Relaxed crystal structures

Na4PuO5 (I4/m), relaxed in r2SCAN:
{"group": "I4/m", "cell": {"a": 7.443, "c": 4.628}, "sites": [["Na", "8h", 0.1989, 0.4027, 0], ["Pu", "2a", 0, 0, 0], ["O", "2b", 0, 0, 0.5], ["O", "8h", 0.0782, 0.7434, 0]]}

NaRuO3 (Im-3), relaxed in r2SCAN:
{"group": "Im-3", "cell": {"a": 7.557}, "sites": [["Na", "2a", 0, 0, 0], ["Na", "6b", 0, 0.5, 0.5], ["Ru", "8c", 0.25, 0.25, 0.25], ["O", "24g", 0, 0.211, 0.2847]]}

NaNpO3 (Im-3), relaxed in r2SCAN:
{"group": "Im-3", "cell": {"a": 8.266}, "sites": [["Na", "2a", 0, 0, 0], ["Na", "6b", 0, 0.5, 0.5], ["Np", "8c", 0.25, 0.25, 0.25], ["O", "24g", 0, 0.1971, 0.29]]}
